Relaxed crystal structures

Na3POS3 (Cmc21), relaxed in PBE:
{"group": "Cmc2_1", "cell": {"a": 9.638, "b": 11.715, "c": 5.967}, "sites": [["Na", "4a", 0, 0.1298, 0], ["Na", "8b", 0.2016, 0.3823, 0.045], ["P", "4a", 0, 0.2946, 0.4378], ["O", "4a", 0, 0.3028, 0.1793], ["S", "4a", 0, 0.1213, 0.5252], ["S", "8b", 0.1781, 0.3678, 0.5631]]}

Na2HgO2 (I4/mmm), relaxed in PBE:
{"group": "I4/mmm", "cell": {"a": 3.47, "c": 13.436}, "sites": [["Hg", "2a", 0, 0, 0], ["O", "4e", 0, 0, 0.1483], ["Na", "4e", 0, 0, 0.3238]]}

Na2PtS2 (Cmc21), relaxed in PBE:
{"group": "Cmc2_1", "cell": {"a": 3.591, "b": 10.487, "c": 10.972}, "sites": [["Pt", "4a", 0, 0.1351, 0], ["S", "4a", 0, 0.7169, 0.1181], ["S", "4a", 0, 0.5532, 0.8825], ["Na", "4a", 0, 0.4305, 0.1227], ["Na", "4a", 0, 0.1706, 0.339]]}
